Relaxed structures from a DFT study of the aqueous equilibrium [Ru(NH3)5(H2O)]³⁺ + NH3 ⇌ [Ru(NH3)6]³⁺ + H2O

They can include metastable forms and fragments. Learned potentials proposed many of the starting structures.

A dissolved species (18 H, 6 N and 1 Ru atoms, charge +3, doublet), relaxed in B3LYP-D4 in a continuum of water:
25
pbc="F F F"
Ru 0 0 0.001
N 1.026 0.085 1.851
H 2.029 0.272 1.752
H 0.656 0.797 2.488
H 0.957 -0.805 2.358
N 0.86 -1.895 -0.392
H 0.811 -2.507 0.431
H 1.853 -1.847 -0.644
H 0.391 -2.406 -1.147
N -1.026 -0.085 -1.85
H -2.029 -0.268 -1.752
H -0.954 0.805 -2.358
H -0.658 -0.799 -2.488
N -0.861 1.895 0.392
H -1.855 1.849 0.637
H -0.805 2.507 -0.431
H -0.395 2.405 1.15
N 1.648 0.938 -0.943
H 2.216 0.296 -1.507
H 1.34 1.675 -1.587
H 2.288 1.393 -0.284
N -1.648 -0.938 0.944
H -1.342 -1.684 1.58
H -2.294 -1.383 0.283
H -2.208 -0.298 1.516

A dissolved species (18 H, 6 N and 1 Ru atoms, charge +3, doublet), relaxed in B3LYP-D4 in a continuum of water:
25
pbc="F F F"
Ru -0.005 -0.008 -0.01
N 1.634 1.305 0.305
H 2.471 0.833 0.662
H 1.405 2.03 0.993
H 1.92 1.801 -0.546
N -1.156 1.671 -0.595
H -1.349 1.7 -1.601
H -2.073 1.672 -0.134
H -0.72 2.567 -0.354
N 1.147 -1.685 0.578
H 1.267 -1.763 1.593
H 0.756 -2.578 0.26
H 2.095 -1.641 0.187
N -0.539 0.267 2.026
H -0.999 1.165 2.208
H -1.169 -0.46 2.381
H 0.288 0.246 2.632
N 0.581 -0.297 -2.023
H 1.587 -0.492 -2.092
H 0.413 0.519 -2.62
H 0.111 -1.09 -2.471
N -1.676 -1.271 -0.308
H -2.519 -0.878 0.126
H -1.561 -2.206 0.098
H -1.909 -1.407 -1.297

A dissolved species (18 H, 6 N and 1 Ru atoms, charge +3, doublet), relaxed in B3LYP-D4 in a continuum of water:
25
pbc="F F F"
Ru 0.002 -0.006 -0.006
N 1.266 1.678 0.228
H 0.997 2.441 -0.403
H 1.241 2.076 1.172
H 2.251 1.479 0.022
N 1.695 -1.279 -0.024
H 2.567 -0.806 0.235
H 1.86 -1.721 -0.935
H 1.587 -2.05 0.645
N 0.132 0.178 -2.111
H 0.015 1.154 -2.407
H -0.59 -0.352 -2.61
H 1.035 -0.124 -2.491
N -0.141 -0.155 2.107
H -0.215 0.771 2.541
H 0.674 -0.603 2.541
H -0.963 -0.681 2.42
N -1.252 -1.698 -0.23
H -0.972 -2.454 0.406
H -1.223 -2.101 -1.172
H -2.238 -1.509 -0.022
N -1.698 1.258 0.025
H -1.597 2.04 -0.631
H -2.566 0.781 -0.243
H -1.869 1.682 0.942

A dissolved species with 12 outer waters (42 H, 6 N, 12 O and 1 Ru atoms, charge +3, doublet), relaxed in B3LYP-D4 in a continuum of water:
61
pbc="F F F"
Ru -1.037 -0.203 -0.438
N -0.461 -1.839 -1.639
H -0.125 -1.498 -2.557
H -1.237 -2.495 -1.817
H 0.311 -2.379 -1.24
N 0.588 0.964 -1.143
H 0.367 1.51 -1.979
H 0.878 1.632 -0.416
H 1.414 0.405 -1.369
N -1.602 1.453 0.757
H -2.076 1.132 1.611
H -2.238 2.099 0.274
H -0.783 1.988 1.064
N 0.252 -0.953 1.071
H 0.361 -0.321 1.868
H 1.192 -1.117 0.684
H -0.066 -1.847 1.454
N -2.289 0.489 -1.996
H -3.103 -0.121 -2.154
H -2.646 1.44 -1.83
H -1.78 0.523 -2.885
N -2.635 -1.32 0.383
H -2.545 -2.328 0.233
H -2.654 -1.162 1.4
H -3.553 -1.049 0.021
O 1.208 2.418 1.472
H 2.046 1.887 1.502
H 1.481 3.342 1.576
O 3.241 -0.69 -2.946
H 3.206 -0.845 -1.97
H 3.773 0.112 -3.056
O -3.263 3.191 -1.067
H -2.882 4.019 -1.399
H -4.213 3.368 -0.994
O 3.346 0.743 1.601
H 4.243 1.15 1.675
H 3.174 0.291 2.458
O 2.96 -1.189 -0.258
H 3.48 -1.965 0
H 3.21 -0.479 0.388
O 0.21 1.011 3.722
H 1.004 0.466 3.907
H 0.493 1.614 3
O 2.558 -0.523 3.956
H 3.113 -0.43 4.746
H 2.423 -1.479 3.854
O 0.713 -0.569 -4.037
H 0.749 -1.055 -4.873
H 1.637 -0.595 -3.686
O -2.168 -0.294 3.21
H -2.746 -0.176 3.978
H -1.316 0.143 3.455
O -2.881 -3.537 -1.926
H -2.969 -4.206 -2.621
H -3.547 -2.847 -2.148
O -4.608 -1.411 -2.411
H -5.347 -1.357 -1.784
H -5.025 -1.388 -3.287
O 5.851 1.872 1.795
H 5.85 2.838 1.707
H 6.461 1.566 1.104
